Relaxed surfaces of KSe4Mo14 (P4/mmm)

Miller indices refer to the conventional cell with roughly a = 4.5 Å, c = 17.1 Å. A slab's termination, or an adsorbate's site, needn't be the most stable one. Unless it was free, the lattice is the bulk crystal's, which may come from another functional.

A (001) slab (2 K, 28 Mo and 8 Se atoms), relaxed in r2SCAN:
38
Lattice="6.3451 0 0 0 6.3451 0 0 0 32.8687" pbc="T T F"
K 0 0 8.016
Se 1.593 1.593 10.343
Se 4.752 1.593 10.343
Se 1.593 4.752 10.343
Se 4.752 4.752 10.343
Mo 0 0 11.726
Mo 3.173 0 11.709
Mo 0 3.173 11.709
Mo 3.173 3.173 11.709
Mo 1.586 1.586 13.357
Mo 4.759 1.586 13.357
Mo 1.586 4.759 13.357
Mo 4.759 4.759 13.357
Mo 0 0 14.865
Mo 3.173 0 14.862
Mo 0 3.173 14.862
Mo 3.173 3.173 14.861
Mo 1.586 1.586 16.434
Mo 4.759 1.586 16.434
Mo 1.586 4.759 16.434
Mo 4.759 4.759 16.434
Mo 0 0 18.007
Mo 3.173 0 18.007
Mo 0 3.173 18.007
Mo 3.173 3.173 18.004
Mo 1.587 1.587 19.512
Mo 4.758 1.587 19.512
Mo 1.587 4.758 19.512
Mo 4.758 4.758 19.512
Mo 3.173 3.173 21.143
Mo 0 0 21.16
Mo 3.173 0 21.16
Mo 0 3.173 21.16
Se 1.579 1.579 22.526
Se 4.766 1.579 22.526
Se 1.579 4.766 22.526
Se 4.766 4.766 22.526
K 3.173 3.173 24.852

A (100) slab (3 K, 42 Mo and 12 Se atoms), relaxed in r2SCAN with the first 19 atoms held:
57
Lattice="4.4867 0 0 0 17.3087 0 0 0 26.7767" pbc="T T F"
K 0 0 12.267
Se 2.243 2.571 12.267
Mo 0 3.936 12.267
Mo 2.243 5.578 12.267
Mo 0 7.083 12.267
Mo 2.243 8.654 12.267
Mo 0 10.225 12.267
Mo 2.243 11.731 12.267
Mo 0 13.372 12.267
Se 2.243 14.738 12.267
Se 0 2.571 14.51
Mo 2.243 3.933 14.51
Mo 0 5.578 14.51
Mo 2.243 7.082 14.51
Mo 0 8.654 14.51
Mo 2.243 10.227 14.51
Mo 0 11.731 14.51
Mo 2.243 13.376 14.51
Se 0 14.738 14.51
Se 2.243 3.053 7.198
Se 2.243 14.256 7.198
K 0 0 7.579
Mo 2.243 5.658 7.828
Mo 2.243 11.65 7.828
Mo 0 7.128 7.912
Mo 2.243 8.654 7.91
Mo 0 10.18 7.912
Mo 0 4.138 8.054
Mo 0 13.171 8.054
Mo 2.243 3.858 9.77
Mo 2.243 13.451 9.77
Se 0 2.332 9.924
Se 0 14.977 9.924
Mo 0 5.572 10.037
Mo 2.243 7.074 10.037
Mo 2.243 10.235 10.037
Mo 0 11.737 10.037
Mo 0 8.654 10.054
Mo 2.243 5.581 16.737
Mo 0 7.078 16.73
Mo 2.243 8.654 16.732
Mo 0 10.23 16.73
Mo 2.243 11.728 16.737
Se 2.243 2.317 16.819
Se 2.243 14.991 16.819
Mo 0 3.85 16.949
Mo 0 13.459 16.949
K 0 0 17.866
Mo 2.243 4.118 18.696
Mo 2.243 13.19 18.696
Mo 0 5.672 18.919
Mo 2.243 7.13 18.866
Mo 0 8.654 18.871
Mo 2.243 10.178 18.866
Mo 0 11.636 18.919
Se 0 3.119 19.551
Se 0 14.19 19.551

A (101) slab (3 K, 42 Mo and 12 Se atoms), relaxed in r2SCAN with the first 25 atoms held:
57
Lattice="4.4867 0 0 0 17.8807 0 0 0 29.4708" pbc="T T F"
Se 0 0.8 12.123
Mo 2.243 10.23 12.25
Mo 2.243 2.118 12.465
Mo 0 11.819 12.662
Mo 0 3.711 12.878
Se 2.243 13.141 13.005
Mo 2.243 5.167 13.255
Mo 0 6.689 13.65
K 0 15.629 13.65
Mo 2.243 8.211 14.044
Se 2.243 0.237 14.295
Mo 0 9.667 14.422
Mo 0 1.559 14.637
Mo 2.243 11.259 14.834
Mo 2.243 3.148 15.049
Se 0 12.578 15.176
Mo 0 4.605 15.427
Mo 2.243 6.126 15.821
Mo 0 7.647 16.215
Se 0 17.555 16.466
Mo 2.243 9.104 16.593
Mo 2.243 0.992 16.808
Mo 0 10.693 17.005
Mo 0 2.585 17.221
Se 2.243 12.015 17.348
Se 0 2.607 7.39
Mo 2.243 3.36 8.467
Mo 0 4.927 8.633
Mo 2.243 6.316 9.066
K 0 16.65 9.075
Se 0 13.243 9.405
Mo 0 7.829 9.467
Se 2.243 1.104 9.796
Mo 2.243 9.319 9.868
Mo 0 2.645 10.069
Mo 0 10.813 10.157
Mo 2.243 12.227 10.603
Mo 2.243 4.28 10.726
Mo 0 5.728 11.096
Mo 2.243 7.255 11.516
Mo 0 8.747 11.909
Mo 2.243 4.064 17.567
Mo 0 5.562 17.949
Mo 2.243 7.083 18.375
K 0 14.704 18.528
Mo 0 8.536 18.757
Mo 0 0.595 18.856
Mo 2.243 2.008 19.313
Mo 2.243 10.098 19.408
Mo 0 3.483 19.608
Se 0 11.512 19.621
Se 2.243 17.412 19.941
Mo 2.243 4.971 20.003
Mo 0 6.484 20.4
Mo 2.243 7.839 20.852
Mo 0 9.375 21.092
Se 2.243 10.148 22.093

A (101) slab (5 K, 70 Mo and 20 Se atoms), relaxed in r2SCAN with the first 25 atoms held:
95
Lattice="4.4867 0 0 0 17.8807 0 0 0 38.157" pbc="T T F"
Se 0 17.555 16.466
Mo 2.243 9.104 16.593
Mo 2.243 0.992 16.808
Mo 0 10.693 17.005
Mo 0 2.585 17.221
Se 2.243 12.015 17.348
Mo 2.243 4.041 17.598
Mo 0 5.563 17.993
K 0 14.503 17.993
Mo 2.243 7.085 18.387
Se 2.243 16.992 18.638
Mo 0 8.541 18.765
Mo 0 0.433 18.98
Mo 2.243 10.134 19.178
Mo 2.243 2.022 19.392
Se 0 11.452 19.519
Mo 0 3.479 19.77
Mo 2.243 5 20.164
Mo 0 6.521 20.558
Se 0 16.429 20.809
Mo 2.243 7.978 20.936
Mo 2.243 17.747 21.151
Mo 0 9.567 21.348
Mo 0 1.459 21.564
Se 2.243 10.889 21.691
Se 0 2.902 7.115
Mo 2.243 3.371 8.384
Mo 0 4.993 8.611
K 0 16.596 8.621
Mo 2.243 6.326 9.116
Se 2.243 0.931 9.178
Se 0 13.104 9.211
Mo 0 7.844 9.506
Mo 0 2.621 9.789
Mo 2.243 9.282 9.891
Mo 0 10.779 10.169
Mo 2.243 12.177 10.502
Mo 2.243 4.257 10.676
Mo 0 5.659 11.13
Mo 2.243 7.233 11.555
Se 0 1.054 11.933
Mo 0 8.69 11.947
Mo 2.243 10.258 12.254
Mo 2.243 2.148 12.756
Mo 0 3.65 12.833
Mo 0 11.636 12.804
Se 2.243 13.226 12.781
Mo 2.243 5.144 13.292
K 0 15.631 13.406
Mo 0 6.662 13.706
Mo 2.243 8.202 14.11
Se 2.243 0.025 14.253
Mo 0 9.678 14.445
Mo 0 1.489 14.59
Mo 2.243 11.363 14.786
Mo 2.243 3.126 15.054
Se 0 12.688 15.202
Mo 0 4.572 15.443
Mo 2.243 6.111 15.838
Mo 0 7.621 16.24
Mo 2.243 2.922 21.917
Mo 0 4.454 22.338
K 0 13.244 22.528
Mo 2.243 5.954 22.752
Se 2.243 15.717 22.9
Mo 0 7.431 23.227
Mo 2.243 8.912 23.297
Mo 0 17.06 23.364
Mo 2.243 0.842 23.703
Mo 0 2.33 24.046
Se 0 10.074 23.952
Mo 2.243 3.858 24.462
Mo 0 5.386 24.892
Se 0 15.101 25.334
Mo 2.243 16.717 25.312
Mo 2.243 6.88 25.387
Mo 0 0.215 25.862
Mo 2.243 1.773 26.192
Mo 0 8.259 26.266
Se 2.243 9.45 26.25
Mo 0 3.208 26.606
Mo 2.243 4.749 27.072
Mo 0 6.129 27.531
Mo 0 16.166 27.591
Mo 2.243 17.553 27.947
K 0 12.583 27.968
Mo 0 1.146 28.248
Mo 2.243 7.878 28.294
Mo 2.243 2.574 28.663
Se 0 9.373 28.699
Se 2.243 15.181 28.831
Mo 0 4.051 29.114
Mo 2.243 5.406 29.571
Mo 0 6.949 29.842
Se 2.243 7.633 30.939

A (201) slab (5 K, 70 Mo and 20 Se atoms), relaxed in r2SCAN with the first 39 atoms held:
95
Lattice="4.4867 0 0 0 34.9069 0 0 0 28.2475" pbc="T T F"
K 0 16.588 11.899
Se 0 1.684 12.229
Se 2.243 19.138 12.229
Mo 2.243 3.035 12.404
Mo 0 20.492 12.405
Mo 0 4.667 12.616
Mo 2.243 22.12 12.616
Mo 2.243 6.158 12.809
Mo 0 23.613 12.809
Mo 0 7.718 13.011
Mo 2.243 25.171 13.011
Mo 2.243 9.277 13.213
Mo 0 26.729 13.213
Mo 0 10.769 13.407
Mo 2.243 28.222 13.407
Mo 2.243 12.4 13.618
Mo 0 29.85 13.618
Se 0 13.751 13.793
Se 2.243 31.204 13.793
K 0 33.753 14.124
Se 2.243 1.396 14.454
Se 0 18.85 14.454
Mo 0 2.75 14.63
Mo 2.243 20.2 14.629
Mo 2.243 4.378 14.841
Mo 0 21.832 14.841
Mo 0 5.871 15.034
Mo 2.243 23.323 15.034
Mo 2.243 7.429 15.236
Mo 0 24.883 15.236
Mo 0 8.987 15.438
Mo 2.243 26.442 15.438
Mo 2.243 10.48 15.632
Mo 0 27.934 15.632
Mo 0 12.108 15.843
Mo 2.243 29.565 15.843
Se 2.243 13.462 16.018
Se 0 30.916 16.018
K 0 16.012 16.348
Se 0 2.847 7.324
Mo 2.243 3.722 8.304
Mo 0 5.296 8.267
Mo 2.243 6.742 8.487
Mo 0 8.251 8.68
Se 0 13.814 8.724
Mo 2.243 9.759 8.879
Mo 0 11.206 9.007
Mo 2.243 12.716 9.397
K 0 34.173 9.394
Se 0 20.051 9.672
Se 2.243 1.637 9.877
Mo 0 3.208 9.986
Se 0 30.877 10.243
Mo 2.243 4.94 10.413
Mo 2.243 21.004 10.429
Mo 0 22.565 10.481
Mo 0 6.425 10.604
Mo 2.243 23.979 10.703
Mo 2.243 7.991 10.808
Mo 0 25.506 10.936
Mo 0 9.551 11.009
Mo 2.243 27.01 11.122
Mo 2.243 11.041 11.189
Mo 0 12.753 11.202
Mo 0 28.534 11.253
Se 2.243 14.217 11.519
Mo 2.243 29.987 11.529
Se 0 0.808 16.74
Mo 0 20.201 16.665
Mo 0 4.076 17.045
Mo 2.243 21.686 17.021
Mo 2.243 2.312 17.063
Se 2.243 19 17.128
Mo 2.243 5.558 17.241
Mo 0 23.096 17.211
Mo 2.243 24.603 17.346
Mo 0 7.135 17.429
Mo 2.243 8.694 17.639
Mo 0 26.073 17.596
Mo 0 10.189 17.849
Mo 2.243 27.51 17.772
Mo 0 29.027 17.817
Mo 2.243 11.835 18.279
Se 0 13.269 18.341
Se 2.243 30.081 18.572
K 0 33.02 18.66
Mo 0 2.381 18.81
Mo 2.243 3.861 19.236
Mo 0 5.321 19.362
Se 2.243 1.204 19.515
Mo 2.243 6.83 19.553
Mo 0 8.344 19.747
Mo 2.243 9.766 19.997
Mo 0 11.327 20.046
Se 2.243 12.204 20.95

A (201) slab (5 K, 70 Mo and 20 Se atoms), relaxed in r2SCAN with the first 34 atoms held:
95
Lattice="4.4867 0 0 0 34.9069 0 0 0 26.3532" pbc="T T F"
Mo 2.243 9.854 11.319
Mo 0 27.306 11.319
Mo 0 11.345 11.513
Mo 2.243 28.799 11.513
Mo 2.243 12.977 11.724
Mo 0 30.427 11.724
Se 0 14.327 11.899
Se 2.243 31.781 11.899
K 0 34.33 12.229
Se 2.243 1.973 12.56
Se 0 19.426 12.56
Mo 0 3.327 12.735
Mo 2.243 20.777 12.735
Mo 2.243 4.955 12.946
Mo 0 22.408 12.946
Mo 0 6.448 13.14
Mo 2.243 23.9 13.14
Mo 2.243 8.006 13.342
Mo 0 25.459 13.342
Mo 0 9.564 13.544
Mo 2.243 27.019 13.544
Mo 2.243 11.057 13.737
Mo 0 28.51 13.737
Mo 0 12.685 13.948
Mo 2.243 30.142 13.949
Se 2.243 14.039 14.124
Se 0 31.492 14.124
K 0 16.588 14.454
Se 0 1.684 14.785
Se 2.243 19.138 14.785
Mo 2.243 3.035 14.96
Mo 0 20.492 14.96
Mo 0 4.667 15.171
Mo 2.243 22.12 15.171
Se 2.243 3.074 7.525
K 0 0.365 7.617
Se 0 20.616 7.634
Se 0 31.459 8.327
Se 2.243 14.027 8.431
Mo 0 4.113 8.539
Mo 2.243 5.623 8.505
Mo 2.243 21.495 8.622
Mo 0 23.073 8.578
Mo 0 7.066 8.828
Mo 2.243 24.512 8.842
Mo 2.243 8.591 9.046
Mo 0 26.065 9.042
Mo 0 10.136 9.246
Mo 2.243 27.601 9.25
Mo 2.243 11.644 9.35
Mo 0 29.136 9.349
K 0 16.984 9.375
Mo 0 13.126 9.648
Mo 2.243 30.595 9.638
Se 0 2.123 10.249
Mo 2.243 3.661 10.152
Se 2.243 19.447 10.227
Mo 0 21.02 10.281
Mo 0 5.244 10.725
Mo 2.243 22.72 10.736
Mo 2.243 6.748 10.902
Mo 0 24.204 10.927
Mo 2.243 25.765 11.147
Mo 0 8.303 11.155
Mo 2.243 6.151 15.324
Mo 0 23.604 15.358
Mo 0 7.705 15.513
Mo 2.243 25.177 15.529
Mo 2.243 9.249 15.76
Mo 0 26.733 15.752
Mo 2.243 28.221 15.934
Mo 0 10.762 15.969
Mo 0 29.924 16.401
Se 2.243 31.491 16.432
Mo 2.243 12.319 16.508
Se 0 13.747 16.454
Mo 0 2.876 17.034
Mo 2.243 20.471 16.997
Mo 2.243 4.351 17.322
Mo 0 21.989 17.348
K 0 33.94 17.337
Mo 0 5.852 17.42
Se 0 19.347 17.467
Mo 2.243 23.415 17.495
Mo 2.243 7.387 17.618
Mo 0 24.945 17.65
Mo 0 8.919 17.843
Mo 2.243 26.448 17.871
Mo 0 27.891 18.095
Mo 2.243 29.458 18.055
Mo 2.243 10.318 18.152
Mo 0 11.854 18.218
Se 2.243 1.982 18.263
Se 0 30.345 19.049
Se 2.243 12.741 19.152

A (113) slab (4 K, 56 Mo and 16 Se atoms), relaxed in r2SCAN with the first 30 atoms held:
76
Lattice="6.3451 0 0 3.1725 19.7529 0 0 0 26.8647" pbc="T T F"
Mo 3.173 7.431 11.409
Mo 6.345 7.433 11.41
Se 4.759 18.184 11.891
Se 7.931 18.184 11.891
Mo 1.586 5.29 12.042
Mo 4.759 5.29 12.042
K 6.345 15.167 12.042
Se 4.759 12.15 12.194
Se 7.931 12.15 12.194
Mo 3.173 3.148 12.675
Mo 6.345 3.15 12.675
Mo 3.173 10.189 12.926
Mo 6.345 10.192 12.927
Mo 1.586 1.066 13.34
Mo 4.759 1.066 13.34
Mo 1.586 7.986 13.525
Mo 4.759 7.986 13.525
Mo 3.173 18.613 13.937
Mo 6.345 18.616 13.939
Mo 3.173 5.904 14.19
Mo 6.345 5.903 14.189
Se 4.759 16.655 14.671
Se 7.931 16.655 14.671
Mo 1.586 3.762 14.822
Mo 4.759 3.762 14.822
K 3.173 13.638 14.822
Se 4.759 10.621 14.974
Se 7.931 10.621 14.974
Mo 3.173 1.621 15.455
Mo 6.345 1.62 15.455
Mo 4.766 4.017 7.93
Mo 1.593 4 7.958
Se 7.928 11.026 8.176
Mo 3.214 2.124 8.58
Mo 6.296 2.118 8.583
Mo 6.375 8.947 8.854
Mo 3.144 8.959 8.856
Se 4.768 13.116 8.941
Se 7.943 19.641 8.878
Se 1.595 0.055 9.034
K 3.464 16.673 9.018
Mo 4.76 6.847 9.315
Mo 1.586 6.899 9.311
Mo 3.168 4.749 9.886
Mo 6.352 4.748 9.887
Mo 3.143 11.625 10.269
Mo 6.375 11.615 10.268
Mo 1.586 2.577 10.584
Mo 4.757 2.632 10.592
Mo 4.757 9.561 10.741
Mo 1.587 9.479 10.786
Mo 3.308 0.375 11.078
Mo 6.215 0.377 11.081
Mo 3.308 8.678 15.787
Mo 6.215 8.676 15.783
Mo 7.93 19.244 16.124
Mo 4.76 19.326 16.078
Mo 4.757 6.42 16.273
Mo 1.586 6.475 16.28
Mo 3.203 17.19 16.597
Mo 6.316 17.18 16.596
Mo 3.168 4.303 16.978
Mo 6.352 4.304 16.977
Mo 4.76 2.205 17.55
Mo 1.586 2.153 17.554
Se 1.595 8.997 17.83
K 6.637 12.132 17.847
Se 7.941 15.69 17.923
Mo 0.03 0.105 18.011
Mo 3.144 0.094 18.009
Se 4.77 9.164 17.986
Mo 3.214 6.929 18.285
Mo 6.296 6.935 18.281
Se 4.756 17.779 18.689
Mo 4.766 5.036 18.935
Mo 1.593 5.053 18.907

A (111) slab (4 K, 56 Mo and 16 Se atoms), relaxed in r2SCAN with the first 28 atoms held:
76
Lattice="6.3451 0 0 3.1725 17.597 0 0 0 28.0423" pbc="T T F"
Mo 1.586 7.655 11.997
Mo 4.759 7.655 11.997
K 3.173 16.453 11.997
Mo 4.759 10.681 12.552
Mo 7.931 10.681 12.552
Mo 3.173 2.724 12.706
Mo 6.345 2.728 12.707
Se 4.759 13.638 13.094
Se 7.931 13.638 13.094
Mo 3.173 5.822 13.274
Mo 6.345 5.823 13.274
Mo 3.173 8.915 13.841
Mo 6.345 8.914 13.841
Se 1.586 1.099 14.021
Se 4.759 1.099 14.021
Mo 3.173 12.013 14.409
Mo 6.345 12.009 14.408
Mo 1.586 4.056 14.563
Mo 4.759 4.056 14.563
Mo 1.586 7.083 15.118
Mo 4.759 7.083 15.118
K 6.345 15.881 15.118
Mo 4.759 10.109 15.673
Mo 7.931 10.109 15.673
Mo 3.173 2.156 15.828
Mo 6.345 2.152 15.827
Se 4.759 13.066 16.215
Se 7.931 13.066 16.215
Se 1.676 2.956 7.559
Mo 1.465 5.334 8.468
Mo 4.794 5.45 8.511
Mo 3.139 12.691 8.531
Mo 6.365 12.709 8.518
K 6.156 17.383 8.487
Mo 1.838 8.197 8.968
Mo 4.471 8.254 8.982
Mo 7.904 11.033 9.374
Mo 4.772 11.053 9.416
Mo 6.569 3.419 9.717
Mo 3.076 3.433 9.763
Se 4.754 14.294 9.785
Se 7.923 14.378 9.768
Mo 6.313 6.421 10.137
Mo 3.177 6.389 10.18
Se 4.786 1.777 10.651
Se 1.611 1.52 10.841
Mo 6.348 9.434 10.765
Mo 3.167 9.452 10.816
Mo 3.066 12.626 11.131
Mo 6.441 12.656 11.107
Mo 1.59 4.634 11.477
Mo 4.768 4.575 11.479
Mo 3.151 5.303 16.339
Mo 6.367 5.303 16.338
Mo 3.172 8.383 16.952
Mo 6.349 8.392 16.954
Se 4.774 0.406 17.412
Mo 3.175 11.463 17.41
Mo 6.342 11.494 17.417
Mo 4.764 3.56 17.543
Se 1.6 0.659 17.632
Mo 1.589 3.45 17.711
Mo 1.59 6.464 18.233
Mo 4.764 6.483 18.211
K 3.096 14.936 18.701
Mo 3.377 1.878 18.926
Mo 6.159 1.876 18.924
Mo 4.757 9.38 18.864
Mo 7.931 9.394 18.866
Mo 3.301 4.588 19.34
Mo 6.22 4.598 19.343
Se 4.758 11.844 19.409
Se 7.929 11.862 19.404
Mo 6.37 7.738 19.882
Mo 3.148 7.754 19.885
Se 4.77 2.912 20.844

A (112) slab (4 K, 56 Mo and 16 Se atoms), relaxed in r2SCAN with the first 36 atoms held:
76
Lattice="6.3451 0 0 0 18.435 0 0 0 28.6695" pbc="T T F"
Se 1.586 0.776 11.779
Se 4.759 0.776 11.779
Mo 0 5.557 11.843
Mo 3.173 5.559 11.843
Mo 1.586 10.468 11.953
Mo 4.759 10.468 11.953
K 0 16.251 12.384
Mo 1.586 3.599 12.814
Mo 4.759 3.599 12.814
Mo 0 8.51 12.925
Mo 3.173 8.509 12.925
Se 1.586 13.291 12.988
Se 4.759 13.291 12.988
Mo 0 1.512 13.739
Mo 3.173 1.508 13.737
Mo 1.586 6.488 13.873
Mo 4.759 6.488 13.873
Mo 0 11.467 14.009
Mo 3.173 11.463 14.008
Mo 0 4.467 14.822
Mo 3.173 4.465 14.821
Se 1.586 18.119 14.758
Se 4.759 18.119 14.758
Mo 1.586 9.376 14.932
Mo 4.759 9.376 14.932
K 3.173 15.159 15.363
Mo 1.586 2.507 15.793
Mo 4.759 2.507 15.793
Mo 0 7.417 15.903
Mo 3.173 7.418 15.904
Se 1.586 12.199 15.967
Se 4.759 12.199 15.967
Mo 0 0.417 16.716
Mo 3.173 0.42 16.717
Mo 1.586 5.396 16.852
Mo 4.759 5.396 16.852
Se 4.809 4.042 6.032
Mo 0.107 4.993 7.754
K 5.023 1.163 7.878
Mo 3.26 4.189 7.905
Se 1.759 2.282 8.674
Mo 2.832 6.578 8.893
Mo 0.095 6.977 8.908
Se 4.748 11.493 9.3
Se 1.568 13.494 9.539
Mo 4.787 4.742 9.787
Mo 1.528 4.651 9.868
Mo 3.194 9.476 10.075
Mo 6.304 9.511 10.095
Mo 3.153 2.622 10.934
Mo 4.708 7.601 10.904
Mo 0.021 2.634 10.998
Mo 1.604 7.558 10.963
Mo 3.169 12.449 11.185
Mo 6.343 12.433 11.188
Mo 0.133 10.402 17.129
Mo 3.028 10.378 17.099
Mo 6.335 3.341 17.771
Mo 3.175 3.383 17.812
Mo 1.592 8.247 17.912
Mo 4.76 8.324 17.888
Se 4.755 17.518 18.224
Se 1.58 17.585 18.275
K 6.326 14.183 18.572
Mo 4.647 1.615 18.743
Mo 1.692 1.66 18.766
Mo 3.194 6.246 18.91
Mo 6.323 6.255 18.87
Se 4.761 11.042 19.056
Se 1.574 11.193 19.23
Mo 4.987 4.216 19.726
Mo 0.028 9.078 19.75
Mo 1.332 4.285 19.76
Mo 3.161 9.069 19.792
Mo 1.678 6.941 20.681
Mo 4.67 7.284 20.695
